Relaxed surfaces of LaCd11 (I41/amd)

Miller indices refer to the conventional cell with roughly a = 11.8 Å, c = 7.6 Å. A slab's termination, or an adsorbate's site, needn't be the most stable one. Unless it was free, the lattice is the bulk crystal's, which may come from another functional.

A (001) slab (66 Cd and 6 La atoms), relaxed in RPBE with the first 36 atoms held:
72
Lattice="12.2307 0 0 0 12.2307 0 0 0 27.1649" pbc="T T F"
Cd 3.506 7.68 6.767
Cd 8.725 7.68 6.767
Cd 3.506 10.666 6.767
Cd 8.725 10.666 6.767
Cd 6.115 3.058 7.161
La 0 9.173 7.193
Cd 6.115 6.219 7.297
Cd 6.115 12.127 7.297
Cd 3.523 1.58 7.915
Cd 8.708 1.58 7.915
Cd 3.523 4.536 7.915
Cd 8.708 4.536 7.915
Cd 6.115 9.173 8.644
Cd 1.447 6.461 8.665
Cd 10.784 6.461 8.665
Cd 1.447 11.885 8.665
Cd 10.784 11.885 8.665
La 0 3.058 8.913
Cd 2.882 9.173 9.477
Cd 9.349 9.173 9.477
Cd 4.647 6.703 10.172
Cd 7.584 6.703 10.172
Cd 4.647 11.643 10.172
Cd 7.584 11.643 10.172
La 6.115 3.058 10.531
Cd 0 9.173 10.531
Cd 2.47 1.589 10.89
Cd 9.761 1.589 10.89
Cd 2.47 4.526 10.89
Cd 9.761 4.526 10.89
Cd 0 0 11.522
Cd 0 6.115 11.522
Cd 2.47 7.705 12.153
Cd 9.761 7.705 12.153
Cd 2.47 10.642 12.153
Cd 9.761 10.642 12.153
La 6.115 9.173 12.518
Cd 0 3.058 12.584
Cd 4.648 0.621 12.963
Cd 7.583 0.621 12.963
Cd 4.648 5.495 12.963
Cd 7.583 5.495 12.963
Cd 2.958 3.058 13.654
Cd 9.273 3.058 13.654
La 0 9.173 14.175
Cd 1.464 0.448 14.317
Cd 10.767 0.448 14.317
Cd 1.464 5.668 14.317
Cd 10.767 5.668 14.317
Cd 6.115 3.058 14.726
Cd 3.6 7.71 14.878
Cd 8.63 7.71 14.878
Cd 3.6 10.636 14.878
Cd 8.63 10.636 14.878
Cd 6.115 0.046 15.88
Cd 6.115 6.07 15.88
Cd 6.115 9.173 16.109
La 0 3.058 16.153
Cd 3.607 1.595 16.401
Cd 8.624 1.595 16.401
Cd 3.607 4.521 16.401
Cd 8.624 4.521 16.401
Cd 1.556 9.173 17.222
Cd 10.675 9.173 17.222
Cd 1.433 0.006 17.551
Cd 10.798 0.006 17.551
Cd 1.433 6.109 17.551
Cd 10.798 6.109 17.551
Cd 4.102 7.584 17.995
Cd 8.129 7.584 17.995
Cd 4.102 10.762 17.995
Cd 8.129 10.762 17.995

A (001) slab with H added as an adsorbate (66 Cd, 1 H and 6 La atoms), relaxed in RPBE with the first 36 atoms held:
73
Lattice="12.2307 0 0 0 12.2307 0 0 0 27.1649" pbc="T T F"
Cd 4.23 7.563 6.664
Cd 8 7.563 6.664
Cd 4.23 10.783 6.664
Cd 8 10.783 6.664
Cd 1.644 9.173 7.201
Cd 10.587 9.173 7.201
Cd 1.435 6.17 7.348
Cd 10.796 6.17 7.348
Cd 1.435 12.176 7.348
Cd 10.796 12.176 7.348
Cd 3.621 1.604 8.34
Cd 8.609 1.604 8.34
Cd 3.621 4.511 8.34
Cd 8.609 4.511 8.34
La 0 3.058 8.543
Cd 6.115 9.173 8.701
Cd 6.115 0.039 8.935
Cd 6.115 6.076 8.935
Cd 3.49 7.692 9.749
Cd 8.741 7.692 9.749
Cd 3.49 10.654 9.749
Cd 8.741 10.654 9.749
Cd 6.115 3.058 10.172
La 0 9.173 10.172
Cd 1.469 0.588 10.531
Cd 10.762 0.588 10.531
Cd 1.469 5.528 10.531
Cd 10.762 5.528 10.531
Cd 3.058 3.058 11.163
Cd 9.173 3.058 11.163
Cd 4.647 0.588 11.794
Cd 7.584 0.588 11.794
Cd 4.647 5.528 11.794
Cd 7.584 5.528 11.794
Cd 0 3.058 12.153
La 6.115 9.173 12.153
Cd 9.75 7.662 12.547
Cd 9.75 10.684 12.547
Cd 2.465 7.679 12.557
Cd 2.465 10.667 12.557
Cd 0.002 0.173 13.295
Cd 0.002 5.942 13.295
La 6.115 3.058 13.745
Cd 12.2 9.173 13.924
Cd 2.674 1.593 13.988
Cd 9.539 1.604 13.954
Cd 2.674 4.523 13.988
Cd 9.539 4.512 13.954
Cd 7.513 6.727 14.548
Cd 7.513 11.619 14.548
Cd 4.59 6.83 14.62
Cd 4.59 11.516 14.62
Cd 9.345 9.173 15.123
Cd 2.721 9.173 15.27
La 12.223 3.058 15.753
Cd 10.753 6.414 15.987
Cd 10.753 11.932 15.987
Cd 1.405 6.476 16.058
Cd 1.405 11.87 16.058
Cd 6.054 9.173 16.334
Cd 8.754 1.607 17.043
Cd 8.754 4.509 17.043
Cd 3.347 1.585 17.111
Cd 3.347 4.53 17.111
Cd 6.047 3.058 17.289
Cd 5.997 6.144 17.453
La 11.988 9.173 17.471
Cd 5.997 12.203 17.453
Cd 8.601 7.593 17.675
Cd 8.601 10.753 17.675
Cd 3.409 7.692 17.997
Cd 3.409 10.654 17.997
H 9.834 9.173 18.59

A (001) slab with H added as an adsorbate (66 Cd, 1 H and 6 La atoms), relaxed in RPBE with the first 36 atoms held:
73
Lattice="12.2307 0 0 0 12.2307 0 0 0 27.1649" pbc="T T F"
Cd 4.23 7.563 6.664
Cd 8 7.563 6.664
Cd 4.23 10.783 6.664
Cd 8 10.783 6.664
Cd 1.644 9.173 7.201
Cd 10.587 9.173 7.201
Cd 1.435 6.17 7.348
Cd 10.796 6.17 7.348
Cd 1.435 12.176 7.348
Cd 10.796 12.176 7.348
Cd 3.621 1.604 8.34
Cd 8.609 1.604 8.34
Cd 3.621 4.511 8.34
Cd 8.609 4.511 8.34
La 0 3.058 8.543
Cd 6.115 9.173 8.701
Cd 6.115 0.039 8.935
Cd 6.115 6.076 8.935
Cd 3.49 7.692 9.749
Cd 8.741 7.692 9.749
Cd 3.49 10.654 9.749
Cd 8.741 10.654 9.749
Cd 6.115 3.058 10.172
La 0 9.173 10.172
Cd 1.469 0.588 10.531
Cd 10.762 0.588 10.531
Cd 1.469 5.528 10.531
Cd 10.762 5.528 10.531
Cd 3.058 3.058 11.163
Cd 9.173 3.058 11.163
Cd 4.647 0.588 11.794
Cd 7.584 0.588 11.794
Cd 4.647 5.528 11.794
Cd 7.584 5.528 11.794
Cd 0 3.058 12.153
La 6.115 9.173 12.153
Cd 9.788 7.675 12.549
Cd 2.488 7.669 12.567
Cd 2.479 10.674 12.554
Cd 9.729 10.664 12.567
Cd 12.195 0.171 13.258
Cd 0.023 5.967 13.323
La 6.105 3.068 13.749
Cd 2.681 1.619 13.923
Cd 2.659 4.536 13.939
Cd 9.619 4.515 13.942
Cd 0.023 9.174 13.932
Cd 9.514 1.602 14.034
Cd 4.738 6.717 14.519
Cd 7.674 6.766 14.593
Cd 4.67 11.602 14.577
Cd 7.599 11.556 14.637
Cd 2.838 9.145 15.205
Cd 9.489 9.146 15.259
La 0.03 3.018 15.753
Cd 1.467 11.886 15.876
Cd 10.801 11.85 16.002
Cd 1.492 6.393 16.128
Cd 10.836 6.44 16.088
Cd 6.256 9.149 16.206
Cd 3.553 4.419 16.931
Cd 3.452 1.504 17.037
Cd 8.993 4.332 17.041
Cd 8.822 1.408 17.22
Cd 6.189 2.867 17.277
Cd 6.397 5.925 17.336
La 0.144 9.245 17.512
Cd 3.912 7.493 17.569
Cd 6.107 12.02 17.57
Cd 3.464 10.642 17.828
Cd 8.833 7.64 18.001
Cd 8.814 10.6 18
H 1.943 9.975 18.841

A (001) slab with CO added as an adsorbate (1 C, 66 Cd, 6 La and 1 O atoms), relaxed in RPBE with the first 36 atoms held:
74
Lattice="12.2307 0 0 0 12.2307 0 0 0 27.1649" pbc="T T F"
Cd 4.23 7.563 6.664
Cd 8 7.563 6.664
Cd 4.23 10.783 6.664
Cd 8 10.783 6.664
Cd 1.644 9.173 7.201
Cd 10.587 9.173 7.201
Cd 1.435 6.17 7.348
Cd 10.796 6.17 7.348
Cd 1.435 12.176 7.348
Cd 10.796 12.176 7.348
Cd 3.621 1.604 8.34
Cd 8.609 1.604 8.34
Cd 3.621 4.511 8.34
Cd 8.609 4.511 8.34
La 0 3.058 8.543
Cd 6.115 9.173 8.701
Cd 6.115 0.039 8.935
Cd 6.115 6.076 8.935
Cd 3.49 7.692 9.749
Cd 8.741 7.692 9.749
Cd 3.49 10.654 9.749
Cd 8.741 10.654 9.749
Cd 6.115 3.058 10.172
La 0 9.173 10.172
Cd 1.469 0.588 10.531
Cd 10.762 0.588 10.531
Cd 1.469 5.528 10.531
Cd 10.762 5.528 10.531
Cd 3.058 3.058 11.163
Cd 9.173 3.058 11.163
Cd 4.647 0.588 11.794
Cd 7.584 0.588 11.794
Cd 4.647 5.528 11.794
Cd 7.584 5.528 11.794
Cd 0 3.058 12.153
La 6.115 9.173 12.153
Cd 9.764 7.673 12.548
Cd 9.747 10.672 12.546
Cd 2.48 7.675 12.551
Cd 2.489 10.676 12.552
Cd -0.001 0.15 13.293
Cd 0.01 5.971 13.305
La 6.12 3.064 13.733
Cd 9.577 4.515 13.943
Cd 0.011 9.186 13.906
Cd 2.666 1.595 13.96
Cd 9.563 1.595 13.968
Cd 2.674 4.514 13.959
Cd 4.649 6.762 14.582
Cd 7.603 6.766 14.58
Cd 4.651 11.582 14.605
Cd 7.597 11.567 14.604
Cd 2.802 9.167 15.225
Cd 9.463 9.168 15.221
La 0.008 3.061 15.759
Cd 1.465 11.887 16.013
Cd 10.787 11.901 16.032
Cd 1.467 6.426 16.052
Cd 10.79 6.419 16.052
Cd 6.121 9.159 16.145
Cd 8.785 4.487 17.006
Cd 3.461 1.547 17.058
Cd 8.756 1.536 17.053
Cd 3.44 4.491 17.057
Cd 6.117 3.007 17.276
Cd 6.122 6.13 17.384
La 0.009 9.218 17.487
Cd 6.111 12.092 17.474
Cd 3.549 7.663 17.909
Cd 8.698 7.653 17.893
Cd 8.765 10.623 17.947
Cd 3.444 10.638 17.978
C 12.227 11.163 19.27
O 12.22 11.98 20.089

A (001) slab with CO added as an adsorbate (1 C, 66 Cd, 6 La and 1 O atoms), relaxed in RPBE with the first 36 atoms held:
74
Lattice="12.2307 0 0 0 12.2307 0 0 0 27.1649" pbc="T T F"
Cd 4.23 7.563 6.664
Cd 8 7.563 6.664
Cd 4.23 10.783 6.664
Cd 8 10.783 6.664
Cd 1.644 9.173 7.201
Cd 10.587 9.173 7.201
Cd 1.435 6.17 7.348
Cd 10.796 6.17 7.348
Cd 1.435 12.176 7.348
Cd 10.796 12.176 7.348
Cd 3.621 1.604 8.34
Cd 8.609 1.604 8.34
Cd 3.621 4.511 8.34
Cd 8.609 4.511 8.34
La 0 3.058 8.543
Cd 6.115 9.173 8.701
Cd 6.115 0.039 8.935
Cd 6.115 6.076 8.935
Cd 3.49 7.692 9.749
Cd 8.741 7.692 9.749
Cd 3.49 10.654 9.749
Cd 8.741 10.654 9.749
Cd 6.115 3.058 10.172
La 0 9.173 10.172
Cd 1.469 0.588 10.531
Cd 10.762 0.588 10.531
Cd 1.469 5.528 10.531
Cd 10.762 5.528 10.531
Cd 3.058 3.058 11.163
Cd 9.173 3.058 11.163
Cd 4.647 0.588 11.794
Cd 7.584 0.588 11.794
Cd 4.647 5.528 11.794
Cd 7.584 5.528 11.794
Cd 0 3.058 12.153
La 6.115 9.173 12.153
Cd 2.487 7.683 12.548
Cd 9.752 7.683 12.547
Cd 2.485 10.678 12.552
Cd 9.752 10.679 12.552
Cd 0.004 0.153 13.296
Cd 0.006 5.987 13.283
La 6.116 3.068 13.745
Cd 2.647 4.527 13.932
Cd 9.593 4.525 13.928
Cd 0.004 9.182 13.909
Cd 2.663 1.601 13.968
Cd 9.571 1.6 13.973
Cd 4.649 6.762 14.591
Cd 7.6 6.758 14.593
Cd 4.647 11.586 14.595
Cd 7.591 11.59 14.594
Cd 2.797 9.176 15.226
Cd 9.44 9.181 15.227
La 0.006 3.12 15.86
Cd 1.47 6.463 16.033
Cd 10.781 6.471 16.019
Cd 1.463 11.894 16.044
Cd 10.79 11.894 16.04
Cd 6.131 9.173 16.128
Cd 3.487 1.56 17.037
Cd 3.488 4.519 16.97
Cd 8.787 4.516 16.982
Cd 8.784 1.559 17.062
Cd 6.137 3.042 17.29
Cd 6.138 6.186 17.436
La 0.006 9.177 17.442
Cd 6.133 12.139 17.448
Cd 3.522 7.683 17.942
Cd 3.509 10.653 17.944
Cd 8.751 7.688 17.95
Cd 8.757 10.657 17.956
C 0.008 4.017 18.372
O 0.01 4.314 19.487

A (001) slab with CO added as an adsorbate (1 C, 66 Cd, 6 La and 1 O atoms), relaxed in RPBE with the first 36 atoms held:
74
Lattice="12.2307 0 0 0 12.2307 0 0 0 27.1649" pbc="T T F"
Cd 4.23 7.563 6.664
Cd 8 7.563 6.664
Cd 4.23 10.783 6.664
Cd 8 10.783 6.664
Cd 1.644 9.173 7.201
Cd 10.587 9.173 7.201
Cd 1.435 6.17 7.348
Cd 10.796 6.17 7.348
Cd 1.435 12.176 7.348
Cd 10.796 12.176 7.348
Cd 3.621 1.604 8.34
Cd 8.609 1.604 8.34
Cd 3.621 4.511 8.34
Cd 8.609 4.511 8.34
La 0 3.058 8.543
Cd 6.115 9.173 8.701
Cd 6.115 0.039 8.935
Cd 6.115 6.076 8.935
Cd 3.49 7.692 9.749
Cd 8.741 7.692 9.749
Cd 3.49 10.654 9.749
Cd 8.741 10.654 9.749
Cd 6.115 3.058 10.172
La 0 9.173 10.172
Cd 1.469 0.588 10.531
Cd 10.762 0.588 10.531
Cd 1.469 5.528 10.531
Cd 10.762 5.528 10.531
Cd 3.058 3.058 11.163
Cd 9.173 3.058 11.163
Cd 4.647 0.588 11.794
Cd 7.584 0.588 11.794
Cd 4.647 5.528 11.794
Cd 7.584 5.528 11.794
Cd 0 3.058 12.153
La 6.115 9.173 12.153
Cd 2.514 10.594 12.523
Cd 9.716 10.594 12.523
Cd 2.483 7.616 12.586
Cd 9.748 7.616 12.586
Cd 0 0.026 13.142
Cd 0 6.013 13.347
La 6.115 3.068 13.731
Cd 2.602 1.632 13.865
Cd 9.629 1.632 13.865
Cd 2.56 4.518 14.042
Cd 9.671 4.518 14.042
Cd 0 9.125 14.021
Cd 4.652 6.605 14.65
Cd 7.579 6.605 14.65
Cd 4.66 11.612 14.571
Cd 7.57 11.612 14.571
Cd 2.987 9.109 15.197
Cd 9.244 9.109 15.197
Cd 1.625 11.724 15.663
Cd 10.606 11.724 15.663
La 0 2.519 16.12
Cd 6.115 9.136 16.063
Cd 1.439 6.569 16.158
Cd 10.791 6.569 16.158
Cd 3.578 1.583 16.861
Cd 8.653 1.583 16.861
Cd 3.365 4.544 17.114
Cd 8.866 4.544 17.114
Cd 6.115 3.221 17.27
Cd 6.115 12.123 17.415
Cd 6.115 6.246 17.601
La 0 9.71 17.607
C 0 12.191 17.914
Cd 3.565 7.833 17.965
Cd 8.666 7.833 17.965
Cd 3.416 10.822 18.068
Cd 8.815 10.822 18.068
O 0 1.146 18.242

A (001) slab (66 Cd and 6 La atoms), relaxed in RPBE with the first 36 atoms held:
72
Lattice="12.2307 0 0 0 12.2307 0 0 0 27.1649" pbc="T T F"
Cd 4.23 7.563 6.664
Cd 8 7.563 6.664
Cd 4.23 10.783 6.664
Cd 8 10.783 6.664
Cd 1.644 9.173 7.201
Cd 10.587 9.173 7.201
Cd 1.435 6.17 7.348
Cd 10.796 6.17 7.348
Cd 1.435 12.176 7.348
Cd 10.796 12.176 7.348
Cd 3.621 1.604 8.34
Cd 8.609 1.604 8.34
Cd 3.621 4.511 8.34
Cd 8.609 4.511 8.34
La 0 3.058 8.543
Cd 6.115 9.173 8.701
Cd 6.115 0.039 8.935
Cd 6.115 6.076 8.935
Cd 3.49 7.692 9.749
Cd 8.741 7.692 9.749
Cd 3.49 10.654 9.749
Cd 8.741 10.654 9.749
Cd 6.115 3.058 10.172
La 0 9.173 10.172
Cd 1.469 0.588 10.531
Cd 10.762 0.588 10.531
Cd 1.469 5.528 10.531
Cd 10.762 5.528 10.531
Cd 3.058 3.058 11.163
Cd 9.173 3.058 11.163
Cd 4.647 0.588 11.794
Cd 7.584 0.588 11.794
Cd 4.647 5.528 11.794
Cd 7.584 5.528 11.794
Cd 0 3.058 12.153
La 6.115 9.173 12.153
Cd 2.477 7.675 12.55
Cd 2.478 10.674 12.549
Cd 9.749 10.674 12.549
Cd 9.751 7.676 12.55
Cd 12.229 0.157 13.302
Cd 12.229 5.953 13.299
La 6.115 3.054 13.738
Cd 12.228 9.174 13.905
Cd 2.661 1.603 13.959
Cd 9.566 1.603 13.959
Cd 2.673 4.525 13.97
Cd 9.554 4.524 13.969
Cd 4.637 6.785 14.595
Cd 7.588 6.784 14.594
Cd 4.636 11.585 14.595
Cd 7.589 11.586 14.595
Cd 2.78 9.187 15.227
Cd 9.444 9.188 15.226
La 12.229 3.07 15.76
Cd 1.448 6.466 16.034
Cd 10.774 6.464 16.036
Cd 1.448 11.914 16.046
Cd 10.774 11.917 16.049
Cd 6.11 9.188 16.167
Cd 8.781 1.613 17.047
Cd 3.433 1.613 17.052
Cd 3.44 4.563 17.068
Cd 8.774 4.563 17.063
Cd 6.107 3.09 17.275
Cd 6.108 6.222 17.431
La 12.226 9.188 17.437
Cd 6.108 12.189 17.411
Cd 8.741 7.709 17.948
Cd 3.496 10.681 17.94
Cd 8.721 10.681 17.937
Cd 3.478 7.709 17.951
